Relaxed point defects in ZnAlSbTe (Pmn21)

Each is one defect in a periodic cell, named by the atoms that it adds and removes. Nearby atoms may have rearranged, and its site needn't be the most stable one. Unless it was free, the lattice is the bulk crystal's, which may come from another functional.

One interstitial Sb atom (Al12Sb13Te12Zn12, charge +1), loosely relaxed in r2SCAN+rVV10:
49
Lattice="0 8.6573 -6.1132 0 8.6573 6.1132 12.9944 0 0" pbc="T T T"
Zn 0.118 9.702 -4.959
Te 6.524 9.704 -4.596
Te 10.665 9.689 -4.347
Te 2.573 9.721 -4.035
Al 6.522 11.911 -3.102
Zn 6.529 7.554 -3.033
Al 10.796 11.977 -2.996
Zn 2.246 7.356 -2.86
Zn 10.794 7.426 -2.94
Al 2.252 12.085 -2.918
Sb 12.934 3.467 -1.936
Sb 4.296 3.202 -1.649
Sb 8.626 3.183 -1.624
Te 0.008 7.546 -1.47
Te 8.647 7.579 -1.455
Sb 0.007 11.907 -1.534
Sb 8.634 11.899 -1.527
Sb 4.433 11.982 -1.489
Te 4.428 7.552 -1.424
Al 4.437 5.299 -0.067
Al 8.622 5.319 -0.087
Zn 4.378 9.828 -0.067
Al 8.616 14.086 -0.061
Zn 8.671 1.136 -0.049
Zn 4.272 1.158 -0.023
Al 0.011 5.319 -0.007
Zn 0.026 9.787 -0.042
Zn 8.655 9.801 -0.027
Al 12.99 14.078 -0.015
Al 4.447 14.162 -0.046
Sb 2.248 5.335 1.382
Sb 10.783 5.331 1.409
Te 2.215 9.717 1.432
Sb 10.786 14.171 1.436
Sb 2.235 14.251 1.374
Sb 6.535 5.405 1.507
Te 6.508 9.705 1.5
Te 10.828 9.688 1.46
Sb 6.53 14.153 1.542
Zn 2.263 7.453 2.845
Zn 10.595 7.464 2.845
Al 10.673 11.937 2.843
Al 2.211 12.038 2.804
Zn 6.491 7.528 2.99
Al 6.47 11.912 2.963
Te 12.884 7.298 4.181
Te 4.343 7.641 4.525
Te 8.625 7.619 4.559
Sb 1.088 9.704 4.982

One interstitial Sb atom (Al12Sb13Te12Zn12, charge +3), relaxed in r2SCAN+rVV10:
49
Lattice="0 8.6573 -6.1132 0 8.6573 6.1132 12.9944 0 0" pbc="T T T"
Te 10.885 9.711 -4.564
Te 2.173 9.685 -4.511
Te 6.424 9.727 -4.534
Al 2.168 11.936 -3.12
Zn 2.161 7.522 -2.968
Zn 6.434 7.499 -3.037
Zn 10.884 7.503 -3.047
Al 11.01 11.921 -2.927
Al 6.308 11.955 -2.896
Sb 0.04 3.193 -1.553
Sb 4.289 3.197 -1.56
Sb 8.659 3.307 -1.621
Te 8.661 7.797 -1.611
Te 4.337 7.63 -1.455
Te 12.977 7.616 -1.455
Sb 8.668 11.919 -1.485
Sb 0.127 11.881 -1.441
Sb 4.193 11.893 -1.422
Al 8.677 5.656 -0.191
Zn 8.65 1.039 -0.111
Al 0.062 5.355 -0.074
Al 4.263 5.359 -0.082
Zn 0.082 1.132 -0.008
Zn 4.259 1.148 -0.004
Al 0.028 14.08 0.023
Al 4.29 14.097 0.032
Al 8.662 14.114 0.045
Zn 0.029 9.771 0.065
Zn 4.305 9.78 0.08
Zn 8.662 9.819 0.091
Sb 8.632 3.383 1.498
Sb 2.162 5.471 1.535
Sb 6.449 5.512 1.493
Sb 10.877 5.493 1.509
Sb 6.479 14.114 1.509
Sb 10.84 14.104 1.514
Te 2.162 9.681 1.602
Te 6.498 9.729 1.572
Te 10.833 9.729 1.564
Sb 2.156 14.151 1.561
Al 2.162 11.939 2.996
Al 10.908 11.943 3.039
Al 6.416 11.954 3.035
Zn 2.172 7.52 3.114
Zn 6.487 7.584 3.115
Zn 10.856 7.581 3.103
Te 0.002 7.599 4.629
Te 4.342 7.61 4.631
Te 8.672 7.571 4.572

One interstitial Sb atom (Al12Sb13Te12Zn12, charge -1), loosely relaxed in r2SCAN+rVV10:
49
Lattice="0 8.6573 -6.1132 0 8.6573 6.1132 12.9944 0 0" pbc="T T T"
Te 6.569 9.699 -4.456
Te 10.89 9.735 -4.498
Te 2.323 9.805 -4.334
Zn 10.856 7.49 -3.061
Al 6.524 11.988 -3.092
Al 10.852 11.971 -3.066
Zn 2.205 7.475 -3.034
Zn 6.535 7.483 -2.993
Al 2.23 12.056 -2.987
Sb 8.622 3.108 -1.561
Sb 8.677 11.98 -1.576
Sb 0.02 3.129 -1.522
Sb 4.398 3.097 -1.534
Te 0.023 7.623 -1.504
Te 4.36 7.597 -1.488
Te 8.705 7.614 -1.491
Sb 0.021 12.003 -1.549
Sb 4.403 12.002 -1.527
Al 4.343 5.32 -0.118
Al 8.651 5.325 -0.134
Al 0.006 5.364 -0.102
Zn 0 9.869 -0.082
Zn 4.345 9.86 -0.091
Zn 8.657 9.875 -0.08
Al 0.057 14.134 0.03
Al 8.734 14.124 -0.011
Zn 4.416 1.102 0.118
Zn 8.697 1.081 0.052
Al 4.365 14.097 0.076
Zn 0.202 1.168 0.158
Sb 2.191 5.396 1.392
Sb 6.492 5.407 1.394
Sb 10.799 5.359 1.364
Te 2.187 9.771 1.433
Te 10.807 9.76 1.448
Te 6.485 9.709 1.46
Sb 6.561 14.099 1.542
Sb 2.209 13.985 1.636
Sb 10.867 13.998 1.607
Zn 10.372 7.504 2.683
Zn 2.185 7.542 2.774
Zn 6.289 7.486 2.885
Al 6.501 11.885 2.992
Al 2.217 11.835 3.122
Al 10.821 11.847 3.119
Te 4.369 7.612 4.636
Te 8.262 7.616 4.562
Te 11.418 7.489 4.959
Sb 1.155 7.684 5.066

One interstitial Sb atom (Al12Sb13Te12Zn12, charge -3), loosely relaxed in r2SCAN+rVV10:
49
Lattice="0 8.6573 -6.1132 0 8.6573 6.1132 12.9944 0 0" pbc="T T T"
Te 6.388 9.79 -4.701
Te 10.783 9.548 -4.601
Te 2.095 9.628 -4.612
Zn 6.251 7.47 -3.428
Al 2.143 11.896 -3.211
Al 6.533 11.991 -3.19
Zn 2.094 7.377 -3.111
Zn 10.67 7.427 -3.053
Al 10.877 11.486 -2.844
Te 8.309 7.62 -1.903
Sb 4.058 3.244 -1.721
Sb 4.339 11.82 -1.713
Te 12.963 7.523 -1.574
Te 4.3 7.571 -1.618
Sb 0.129 11.783 -1.532
Sb 8.596 11.787 -1.527
Sb 8.611 3.485 -1.423
Sb 12.952 3.588 -1.187
Zn 4.217 1.266 -0.085
Al 4.29 5.357 -0.109
Zn 0.37 9.669 -0.108
Zn 8.599 9.668 -0.067
Zn 4.592 9.773 -0.111
Al 4.218 13.894 -0.09
Al 12.942 14.021 -0.079
Zn 8.631 1.285 -0.036
Zn 12.914 1.252 -0.045
Al 8.595 13.988 -0.036
Al 8.868 5.862 0.165
Al 12.787 5.674 0.394
Sb 10.354 8.091 0.836
Sb 6.497 5.498 1.401
Sb 6.374 13.929 1.387
Sb 2.191 5.505 1.534
Te 2.543 9.554 1.469
Sb 2.082 13.95 1.46
Sb 10.772 14.072 1.45
Te 6.556 9.723 1.646
Sb 10.746 4.951 1.897
Te 12.296 10.354 2.152
Al 1.636 11.728 2.894
Zn 2.2 7.512 3.137
Zn 6.413 7.48 3.071
Al 6.421 11.943 3.144
Zn 10.667 7.209 3.209
Al 10.842 12.164 3.262
Te 12.941 7.606 4.61
Te 4.305 7.569 4.718
Te 8.538 7.607 4.714

One interstitial Sb atom (Al12Sb13Te12Zn12, charge +2, atomic moments summing to 0.5 μB), relaxed in r2SCAN+rVV10:
49
Lattice="0 8.6573 -6.1132 0 8.6573 6.1132 12.9944 0 0" pbc="T T T"
Te 11.039 9.549 -4.534
Te 2.213 9.701 -4.506
Te 6.459 9.749 -4.545
Al 2.183 11.941 -3.084
Zn 10.923 7.409 -2.997
Zn 2.154 7.525 -2.991
Zn 6.462 7.543 -3.023
Al 10.983 11.837 -2.996
Al 6.341 12.053 -3.006
Sb 8.658 3.321 -1.606
Te 8.685 7.77 -1.591
Sb 0.028 3.172 -1.544
Sb 4.29 3.252 -1.537
Te 4.321 7.676 -1.482
Sb 0.093 11.862 -1.469
Sb 8.655 11.932 -1.523
Te 0.014 7.58 -1.424
Sb 4.253 11.906 -1.45
Al 4.223 5.442 -0.069
Al 8.534 5.653 -0.094
Zn 8.8 1.013 -0.046
Zn 0.138 1.09 -0.016
Zn 4.298 1.185 0.009
Al 0.021 5.327 -0.045
Zn 8.653 9.84 0.049
Al 0.018 14.052 0.008
Al 4.301 14.094 0.03
Al 8.659 14.1 0.028
Zn 0.014 9.771 0.064
Zn 4.305 9.811 0.078
Sb 8.73 3.325 1.432
Sb 2.125 5.457 1.536
Sb 10.838 5.486 1.498
Sb 6.335 5.616 1.51
Sb 2.15 14.139 1.548
Sb 6.488 14.144 1.524
Sb 10.838 14.06 1.509
Te 2.158 9.699 1.6
Te 10.815 9.702 1.563
Te 6.496 9.776 1.571
Al 2.161 11.946 3.016
Al 10.893 11.912 3.041
Al 6.415 11.982 3.048
Zn 2.163 7.517 3.089
Zn 6.407 7.645 3.119
Zn 10.824 7.551 3.113
Te 8.635 7.584 4.573
Te 12.992 7.571 4.608
Te 4.292 7.642 4.664

One interstitial Sb atom (Al12Sb13Te12Zn12, charge -2, atomic moments summing to 0.4 μB), relaxed in r2SCAN+rVV10:
49
Lattice="0 8.6573 -6.1132 0 8.6573 6.1132 12.9944 0 0" pbc="T T T"
Te 2.096 9.619 -4.585
Te 10.776 9.556 -4.599
Te 6.411 9.732 -4.636
Zn 6.314 7.431 -3.305
Al 2.131 11.878 -3.166
Al 6.485 11.968 -3.179
Zn 2.12 7.356 -3.118
Zn 10.703 7.449 -3.026
Al 10.826 11.628 -3
Te 8.39 7.612 -1.759
Sb 4.318 11.811 -1.672
Sb 4.13 3.213 -1.65
Te 0.001 7.506 -1.578
Te 4.297 7.554 -1.591
Sb 0.035 11.811 -1.577
Sb 8.595 11.854 -1.594
Sb 8.574 3.369 -1.449
Sb 0.001 3.458 -1.259
Al 4.322 5.357 -0.089
Zn 0.227 9.71 -0.119
Zn 4.52 9.758 -0.09
Al 4.235 13.917 -0.089
Al 12.923 13.996 -0.057
Zn 4.245 1.209 -0.024
Zn 8.613 1.206 -0.013
Zn 12.93 1.167 -0.033
Zn 8.557 9.835 -0.011
Al 8.588 14.001 -0.037
Al 8.787 5.664 0.057
Al 12.989 5.562 0.264
Sb 10.441 8.407 0.833
Sb 6.501 5.482 1.427
Sb 2.092 13.95 1.444
Sb 6.384 13.951 1.407
Te 2.435 9.562 1.457
Sb 10.751 14.105 1.466
Sb 2.259 5.483 1.575
Te 6.497 9.707 1.632
Sb 10.823 5.114 1.702
Te 12.158 10.327 2.209
Al 1.845 11.761 2.943
Zn 10.644 7.286 3.141
Zn 2.161 7.525 3.141
Zn 6.406 7.474 3.077
Al 6.411 11.924 3.105
Al 10.807 12.204 3.276
Te 12.918 7.568 4.607
Te 4.292 7.576 4.699
Te 8.537 7.595 4.682

One interstitial Al atom (Al13Sb12Te12Zn12, charge +3), relaxed in r2SCAN+rVV10:
49
Lattice="0 8.6573 -6.1132 0 8.6573 6.1132 12.9944 0 0" pbc="T T T"
Te 6.476 9.632 -4.573
Te 10.843 9.637 -4.574
Te 2.163 9.664 -4.582
Zn 2.166 7.492 -3.069
Al 6.419 11.823 -3.099
Al 10.905 11.829 -3.1
Al 2.165 11.872 -3.124
Zn 6.475 7.456 -3.034
Zn 10.852 7.46 -3.04
Sb 0.001 3.184 -1.564
Sb 4.325 3.185 -1.569
Sb 8.663 3.181 -1.624
Sb 8.66 11.83 -1.566
Sb 0.031 11.858 -1.56
Sb 4.298 11.856 -1.56
Te 0.007 7.613 -1.51
Te 4.325 7.614 -1.508
Te 8.665 7.602 -1.533
Al 0.146 5.383 -0.137
Al 4.169 5.382 -0.14
Al 8.663 5.354 -0.131
Al 0.03 14.025 -0.051
Al 4.306 14.025 -0.052
Zn 0.016 1.126 -0.002
Zn 4.309 1.128 -0.003
Zn 0.038 9.789 -0.001
Zn 4.292 9.788 0.001
Zn 8.66 1.329 0.148
Zn 8.666 9.624 0.132
Al 8.663 14.017 0.081
Sb 6.455 5.383 1.444
Sb 10.862 5.39 1.45
Te 6.471 9.699 1.532
Te 10.857 9.698 1.536
Sb 2.168 14.091 1.49
Sb 6.453 14.076 1.488
Sb 10.875 14.078 1.485
Sb 2.159 5.444 1.556
Te 2.165 9.696 1.559
Al 8.648 5.419 3.021
Zn 6.407 7.537 3.04
Zn 10.917 7.537 3.045
Al 2.161 11.928 3.006
Al 6.471 11.923 3.017
Al 10.855 11.926 3.016
Zn 2.166 7.542 3.07
Te 0.014 7.59 4.612
Te 4.319 7.591 4.61
Te 8.663 7.603 4.617

Te in place of one Al atom (Al11Sb12Te13Zn12, charge +1), relaxed in r2SCAN+rVV10:
48
Lattice="0 8.6573 -6.1132 0 8.6573 6.1132 12.9944 0 0" pbc="T T T"
Te 2.236 9.702 -4.609
Te 6.495 9.69 -4.553
Te 10.753 9.714 -4.618
Zn 2.211 7.533 -3.075
Zn 10.762 7.544 -3.09
Al 6.5 11.908 -3.081
Zn 6.492 7.499 -3.037
Al 2.182 11.797 -2.992
Al 10.822 11.81 -3.002
Te 12.978 8.066 -1.826
Sb 12.992 3.007 -1.59
Sb 4.355 3.219 -1.584
Sb 8.63 3.217 -1.59
Te 4.326 7.607 -1.483
Te 8.657 7.609 -1.489
Sb 4.363 11.846 -1.517
Sb 0.004 11.943 -1.521
Sb 8.643 11.85 -1.525
Al 4.371 5.373 -0.068
Al 8.625 5.371 -0.076
Zn 4.384 1.155 -0.03
Zn 8.602 1.154 -0.038
Te 0.013 5.424 -0.014
Zn 8.648 9.784 0.043
Zn 12.992 9.891 0.048
Al 4.321 14.036 -0.026
Al 8.67 14.03 -0.021
Al 0 14.082 0.001
Zn 0 1.05 0.116
Zn 4.356 9.779 0.051
Sb 6.5 5.428 1.513
Sb 2.165 14.108 1.51
Sb 6.493 14.124 1.475
Sb 10.828 14.11 1.509
Te 2.158 9.7 1.565
Te 6.504 9.685 1.588
Te 10.836 9.703 1.569
Sb 2.351 5.348 1.683
Sb 10.653 5.362 1.664
Al 2.196 11.941 3.023
Al 10.794 11.946 3.026
Al 6.491 11.956 2.977
Zn 2.164 7.542 3.092
Zn 6.498 7.49 3.079
Zn 10.828 7.543 3.093
Te -0.001 7.604 4.611
Te 4.333 7.598 4.612
Te 8.66 7.589 4.615

Te in place of one Al atom (Al11Sb12Te13Zn12, charge +2, atomic moments summing to 0.6 μB), relaxed in r2SCAN+rVV10:
48
Lattice="0 8.6573 -6.1132 0 8.6573 6.1132 12.9944 0 0" pbc="T T T"
Te 2.214 9.694 -4.591
Te 6.493 9.687 -4.554
Te 10.778 9.694 -4.595
Zn 2.228 7.523 -3.067
Zn 10.766 7.525 -3.068
Al 6.497 11.904 -3.089
Zn 6.494 7.501 -3.049
Al 2.181 11.815 -3.019
Al 10.814 11.814 -3.021
Te -0.001 7.973 -1.708
Sb 12.992 2.994 -1.613
Sb 4.359 3.197 -1.568
Sb 8.628 3.196 -1.569
Sb -0.001 11.921 -1.554
Te 4.338 7.625 -1.487
Te 8.654 7.624 -1.492
Sb 4.354 11.874 -1.537
Sb 8.642 11.873 -1.537
Al 4.401 5.379 -0.105
Al 8.595 5.378 -0.106
Zn 4.376 1.13 -0.014
Zn 8.61 1.128 -0.015
Te 0.007 5.363 -0.003
Zn 4.348 9.804 0.03
Zn 8.651 9.803 0.029
Al 4.33 14.045 -0.02
Al 8.661 14.042 -0.018
Al 12.993 14.056 0.006
Zn 0 1.041 0.115
Zn 12.992 9.907 0.083
Sb 6.498 5.436 1.528
Sb 2.164 14.112 1.507
Sb 6.494 14.113 1.488
Sb 10.827 14.112 1.508
Sb 10.636 5.389 1.643
Te 2.166 9.713 1.568
Te 6.499 9.7 1.56
Te 10.829 9.714 1.573
Sb 2.366 5.389 1.65
Al 6.493 11.942 2.985
Al 2.223 11.954 3.019
Al 10.766 11.956 3.023
Zn 6.497 7.518 3.065
Zn 2.163 7.568 3.103
Zn 10.829 7.563 3.103
Te -0.001 7.591 4.61
Te 4.339 7.594 4.606
Te 8.655 7.59 4.608

Sb in place of one Zn atom (Al12Sb13Te12Zn11, charge +3), relaxed in r2SCAN+rVV10:
48
Lattice="0 8.6573 -6.1132 0 8.6573 6.1132 12.9944 0 0" pbc="T T T"
Te 2.275 9.711 -4.465
Te 6.495 9.693 -4.526
Te 10.704 9.704 -4.454
Zn 6.497 7.485 -3.053
Al 6.494 11.952 -3.119
Zn 2.168 7.413 -2.963
Zn 10.821 7.411 -2.963
Al 2.172 12.027 -3.021
Al 10.813 12.024 -3.023
Sb 0.006 3.437 -1.709
Sb 4.36 11.847 -1.558
Sb 8.628 11.848 -1.558
Sb 12.99 11.868 -1.551
Sb 4.366 3.229 -1.535
Sb 8.636 3.229 -1.535
Te 4.345 7.626 -1.505
Te 8.644 7.625 -1.5
Te 12.992 7.625 -1.489
Zn 4.427 1.134 -0.051
Zn 8.566 1.134 -0.051
Sb 12.986 1.147 -0.016
Al 4.361 5.41 -0.044
Al 8.635 5.408 -0.041
Zn 4.358 9.793 0.023
Zn 8.629 9.796 0.022
Zn 12.99 9.807 0.038
Al 4.349 14.013 -0.032
Al 8.631 14.015 -0.037
Al 0.001 5.482 0.075
Al 12.989 13.955 0.069
Sb 2.201 5.457 1.495
Sb 6.497 5.467 1.496
Sb 10.795 5.455 1.495
Te 2.17 9.691 1.538
Te 10.818 9.696 1.538
Sb 2.183 14.09 1.513
Sb 6.491 14.083 1.503
Sb 10.795 14.094 1.505
Te 6.494 9.694 1.569
Zn 2.289 7.535 3.036
Zn 10.701 7.537 3.031
Al 2.292 11.886 2.987
Al 6.501 11.918 3.012
Al 10.713 11.895 2.988
Zn 6.495 7.515 3.064
Te 12.992 7.458 4.509
Te 4.35 7.589 4.638
Te 8.642 7.588 4.635

Zn in place of one Te atom (Al12Sb12Te11Zn13, charge +2), relaxed in r2SCAN+rVV10:
48
Lattice="0 8.6573 -6.1132 0 8.6573 6.1132 12.9944 0 0" pbc="T T T"
Te 2.161 9.676 -4.561
Te 6.47 9.7 -4.546
Te 10.78 9.683 -4.515
Al 2.184 11.903 -3.066
Al 6.491 11.927 -3.092
Zn 2.179 7.522 -2.995
Zn 6.496 7.506 -3.045
Zn 10.821 7.5 -2.978
Al 10.814 11.934 -3.043
Sb 0.008 3.225 -1.599
Sb 4.356 3.226 -1.569
Sb 0.002 11.848 -1.567
Sb 8.641 11.847 -1.555
Sb 4.343 11.854 -1.558
Sb 8.651 3.242 -1.535
Te 0.004 7.604 -1.489
Te 4.343 7.611 -1.485
Te 8.653 7.61 -1.478
Zn 4.326 1.183 0.014
Zn 8.618 1.195 0.043
Al 0.007 5.391 -0.039
Al 4.361 5.38 -0.039
Al 8.662 5.404 -0.004
Zn 0.002 9.776 0.018
Zn 4.361 9.8 0.016
Zn 8.649 9.792 0.026
Al 4.334 14.01 -0.043
Al 8.617 14.007 -0.039
Zn 12.966 1.336 0.146
Al 12.981 13.846 0.119
Sb 2.168 5.376 1.475
Sb 6.505 5.443 1.515
Sb 10.86 5.411 1.509
Te 2.166 9.745 1.547
Sb 2.185 14.15 1.507
Sb 6.479 14.103 1.501
Sb 10.764 14.123 1.517
Te 6.509 9.706 1.576
Te 10.848 9.728 1.57
Zn 2.622 7.51 2.774
Zn 10.59 7.523 2.923
Al 6.509 11.94 3.021
Al 2.198 11.951 3.035
Zn 6.503 7.514 3.056
Al 10.808 11.93 3.059
Te 4.373 7.615 4.666
Te 8.662 7.623 4.674
Zn 12.093 7.62 5.315

Zn in place of one Te atom (Al12Sb12Te11Zn13, charge -2), relaxed in r2SCAN+rVV10:
48
Lattice="0 8.6573 -6.1132 0 8.6573 6.1132 12.9944 0 0" pbc="T T T"
Te 6.543 9.741 -4.557
Te 10.92 9.709 -4.638
Te 2.209 9.724 -4.542
Zn 2.141 7.477 -3.082
Zn 10.867 7.495 -3.143
Al 2.141 11.93 -3.096
Al 10.822 11.889 -3.132
Zn 6.495 7.541 -3.015
Al 6.474 11.935 -3.027
Sb 8.709 3.24 -1.632
Sb 12.973 11.781 -1.573
Sb 0.01 3.349 -1.548
Sb 4.276 3.257 -1.544
Te 4.298 7.625 -1.471
Te 8.7 7.62 -1.51
Te 12.982 7.653 -1.491
Sb 4.29 11.9 -1.51
Sb 8.674 11.899 -1.545
Al 0.169 14.197 -0.508
Zn 0.212 1.122 -0.219
Al 8.629 5.369 -0.059
Zn 4.349 1.173 0.026
Zn 8.739 1.173 -0.02
Al 4.235 5.41 0.042
Al 12.974 5.46 0.012
Zn 8.72 9.833 0.047
Al 8.699 14.075 0.002
Zn 0.002 9.806 0.119
Zn 4.166 9.829 0.099
Al 4.376 14.061 0.055
Sb 11.022 14.152 1.301
Sb 2.115 14.088 1.429
Sb 6.459 5.425 1.496
Sb 10.761 5.435 1.485
Te 6.454 9.712 1.537
Sb 2.091 5.557 1.64
Sb 6.545 14.092 1.565
Te 2.087 9.587 1.742
Te 10.819 9.631 1.655
Al 10.906 11.984 2.928
Zn 6.398 7.509 3.046
Al 2.128 11.938 2.976
Al 6.472 11.913 3.07
Zn 10.816 7.241 3.358
Zn 1.812 6.933 4.001
Te 8.5 7.615 4.626
Te 4.317 7.6 4.676
Zn 12.621 7.86 4.712

Zn in place of one Te atom (Al12Sb12Te11Zn13, charge -4), loosely relaxed in r2SCAN+rVV10:
48
Lattice="0 8.6573 -6.1132 0 8.6573 6.1132 12.9944 0 0" pbc="T T T"
Te 2.238 9.745 -4.479
Te 6.507 9.7 -4.511
Te 10.85 9.762 -4.496
Zn 2.147 7.48 -3.06
Zn 10.856 7.481 -3.108
Al 2.146 11.999 -3.083
Al 6.482 11.975 -3.078
Al 10.832 11.973 -3.054
Zn 6.481 7.494 -2.989
Sb 4.32 3.179 -1.566
Sb 8.622 3.159 -1.551
Sb 0.003 3.147 -1.539
Te 4.311 7.601 -1.459
Te 8.678 7.604 -1.49
Te 12.988 7.647 -1.476
Sb 0.006 11.944 -1.521
Sb 4.323 11.941 -1.536
Sb 8.64 11.97 -1.542
Al 0.07 14.349 -0.275
Al 0.019 5.338 -0.109
Zn 0.138 0.993 -0.01
Zn 4.346 1.076 0.001
Zn 8.71 1.084 0.046
Al 4.273 5.338 -0.007
Al 8.645 5.344 -0.042
Zn 0.023 9.881 0.026
Zn 4.237 9.861 0.048
Zn 8.663 9.865 -0.009
Al 4.315 14.104 0.031
Al 8.734 14.123 0.034
Sb 10.823 5.422 1.425
Sb 2.129 5.519 1.515
Sb 6.472 5.478 1.495
Te 10.794 9.701 1.519
Sb 10.945 14.031 1.5
Sb 2.119 14.054 1.508
Sb 6.52 14.105 1.522
Te 2.145 9.601 1.615
Te 6.477 9.653 1.555
Al 2.136 11.87 2.998
Al 6.48 11.889 3.011
Al 10.819 11.895 3.049
Zn 11.25 7.415 3.061
Zn 6.461 7.469 3.256
Zn 1.437 7.299 3.509
Te 4.194 7.578 4.584
Te 8.734 7.61 4.575
Zn 12.588 7.799 4.888

Zn in place of one Te atom (Al12Sb12Te11Zn13, charge -3, atomic moments summing to 0.4 μB), loosely relaxed in r2SCAN+rVV10:
48
Lattice="0 8.6573 -6.1132 0 8.6573 6.1132 12.9944 0 0" pbc="T T T"
Te 2.207 9.689 -4.494
Te 6.505 9.715 -4.544
Te 10.792 9.802 -4.449
Zn 10.856 7.502 -3.089
Al 2.152 11.922 -3.087
Al 6.464 11.956 -3.063
Zn 2.158 7.46 -3.028
Zn 6.492 7.525 -3.009
Al 10.831 12.025 -3.019
Sb 4.317 3.186 -1.557
Sb 8.668 3.209 -1.594
Sb 12.967 3.112 -1.527
Te 4.326 7.611 -1.455
Te 8.674 7.611 -1.487
Te 12.992 7.638 -1.468
Sb 0.026 11.948 -1.511
Sb 4.306 11.901 -1.512
Sb 8.628 11.98 -1.535
Al 0.265 14.374 -0.308
Al 12.964 5.323 -0.106
Zn 4.325 1.076 -0.001
Zn 8.707 1.131 0.002
Al 4.296 5.359 -0.013
Al 8.637 5.356 -0.034
Zn 0.035 9.874 0.045
Zn 8.63 9.866 -0.021
Al 4.361 14.076 0.038
Al 8.752 14.146 0.015
Zn 12.982 0.992 0.11
Zn 4.2 9.827 0.096
Sb 11.025 14.142 1.398
Sb 2.114 5.415 1.472
Sb 6.466 5.465 1.511
Sb 10.804 5.462 1.452
Te 10.776 9.756 1.49
Sb 2.182 14.03 1.547
Sb 6.556 14.12 1.527
Te 6.461 9.677 1.562
Te 2.101 9.534 1.684
Zn 11.206 7.534 3.006
Al 2.122 11.829 3.027
Al 6.488 11.913 3.022
Al 10.86 11.98 2.975
Zn 6.448 7.494 3.205
Zn 1.448 6.963 3.53
Te 4.194 7.554 4.597
Te 8.72 7.634 4.556
Zn 12.625 7.857 4.826

Zn in place of one Sb atom (Al12Sb11Te12Zn13, charge +3), relaxed in r2SCAN+rVV10:
48
Lattice="0 8.6573 -6.1132 0 8.6573 6.1132 12.9944 0 0" pbc="T T T"
Te 2.159 9.659 -4.573
Te 6.523 9.684 -4.543
Te 10.859 9.728 -4.541
Al 2.624 11.93 -3.408
Al 6.495 11.931 -3.152
Al 10.657 11.954 -3.177
Zn 2.217 7.471 -3.059
Zn 6.508 7.489 -3.052
Zn 10.81 7.585 -3
Sb 0.019 3.202 -1.59
Sb 4.358 3.208 -1.552
Sb 8.654 3.21 -1.563
Te 0.025 7.576 -1.544
Te 4.349 7.582 -1.52
Te 8.663 7.568 -1.496
Sb 4.388 11.855 -1.509
Sb 8.622 11.881 -1.509
Zn 11.681 11.984 -0.677
Al 0.016 5.338 -0.057
Al 4.354 14.083 -0.076
Al 8.609 14.107 -0.051
Zn 4.381 1.139 0.006
Zn 0.003 1.17 -0.003
Zn 8.66 1.171 0.024
Al 8.672 5.348 -0.018
Al 4.371 5.377 -0.044
Zn 4.372 9.731 -0.016
Zn 8.577 9.744 -0.023
Al 12.973 14.199 0.099
Zn 0.023 9.413 0.272
Sb 2.163 5.512 1.475
Sb 6.52 5.464 1.503
Sb 10.877 5.481 1.503
Te 10.779 9.779 1.511
Sb 2.204 14.049 1.461
Sb 6.476 14.102 1.488
Sb 10.756 14.129 1.522
Te 2.22 9.73 1.551
Te 6.487 9.698 1.563
Al 6.501 11.937 3.01
Zn 2.213 7.535 3.097
Zn 6.525 7.522 3.065
Zn 10.829 7.515 3.087
Al 2.198 11.936 3.052
Al 10.824 11.97 3.074
Te 0.01 7.614 4.592
Te 4.366 7.633 4.597
Te 8.682 7.656 4.605

Zn in place of one Sb atom (Al12Sb11Te12Zn13, charge +5), relaxed in r2SCAN+rVV10:
48
Lattice="0 8.6573 -6.1132 0 8.6573 6.1132 12.9944 0 0" pbc="T T T"
Te 2.211 9.648 -4.611
Te 10.907 9.637 -4.621
Te 6.545 9.686 -4.585
Al 2.636 11.925 -3.457
Al 10.432 11.929 -3.517
Al 6.342 11.903 -3.194
Zn 2.319 7.499 -3.063
Zn 6.498 7.5 -3.13
Zn 10.814 7.667 -2.862
Sb 0.115 3.214 -1.606
Sb 4.399 3.212 -1.579
Sb 8.675 3.231 -1.582
Te 0.094 7.584 -1.587
Sb 8.604 11.92 -1.623
Te 4.416 7.577 -1.529
Te 8.623 7.587 -1.533
Sb 4.322 11.847 -1.496
Al 0.105 5.353 -0.106
Al 4.412 5.37 -0.073
Al 8.667 5.379 -0.056
Zn 8.573 9.707 -0.056
Al 4.417 14.102 -0.124
Al 8.582 14.203 -0.111
Zn 0.082 1.182 -0.046
Zn 4.41 1.154 -0.036
Zn 8.679 1.19 -0.005
Zn 4.407 9.707 -0.05
Al 0.104 14.526 0.29
Zn 0.094 9.231 0.383
Zn 10.282 11.89 0.365
Sb 10.922 5.51 1.389
Sb 6.546 5.446 1.497
Sb 2.215 5.521 1.452
Te 2.296 9.71 1.548
Te 6.517 9.721 1.523
Sb 2.326 14.069 1.487
Sb 6.51 14.077 1.472
Sb 10.786 14.185 1.519
Te 10.828 9.641 1.592
Zn 6.523 7.53 2.99
Al 2.264 11.922 3.016
Al 6.529 11.926 2.994
Zn 2.329 7.526 3.069
Zn 10.829 7.288 3.235
Al 10.895 11.945 3.157
Te 0.086 7.646 4.53
Te 4.43 7.647 4.583
Te 8.662 7.705 4.556
